Relaxed crystal structures

Cs3FeO5 (I4/mcm), relaxed in r2SCAN+U:
{"group": "I4/mcm", "cell": {"a": 7.895, "c": 12.509}, "sites": [["Cs", "4a", 0, 0, 0.25], ["Cs", "8h", 0.6876, 0.1876, 0], ["Fe", "4b", 0, 0.5, 0.25], ["O", "4c", 0, 0, 0], ["O", "16l", 0.1192, 0.6192, 0.1729]]}

Ba2Fe6O11 (C2/m), relaxed in r2SCAN+U:
{"group": "C2/m", "cell": {"a": 5.181, "b": 15.016, "c": 6.684, "beta": 88.88}, "sites": [["Ba", "4h", 0, 0.3699, 0.5], ["Fe", "4g", 0, 0.2009, 0], ["Fe", "4g", 0, 0.3998, 0], ["Fe", "4i", 0.0034, 0, 0.2282], ["O", "2c", 0, 0, 0.5], ["O", "4i", 0.3639, 0, 0.1822], ["O", "8j", 0.3282, 0.1986, 0.1613], ["O", "8j", 0.3211, 0.3965, 0.1647]]}

Bi2NiGaO6 (P4mm), relaxed in r2SCAN+U:
{"group": "P4mm", "cell": {"a": 5.194, "c": 4.586}, "sites": [["Bi", "2c", 0.5, 0, 0], ["Ga", "1a", 0, 0, 0.4558], ["Ni", "1b", 0.5, 0.5, 0.4037], ["O", "1a", 0, 0, 0.8515], ["O", "1b", 0.5, 0.5, 0.84], ["O", "4d", 0.2488, 0.2488, 0.313]]}

Bi2CoFeO6 (P4mm), relaxed in HSE06:
{"group": "P4mm", "cell": {"a": 5.249, "c": 4.806}, "sites": [["Bi", "2c", 0.5, 0, 0], ["Fe", "1a", 0, 0, 0.4212], ["Co", "1b", 0.5, 0.5, 0.4278], ["O", "1a", 0, 0, 0.7969], ["O", "1b", 0.5, 0.5, 0.7885], ["O", "4d", 0.2514, 0.2514, 0.2709]]}
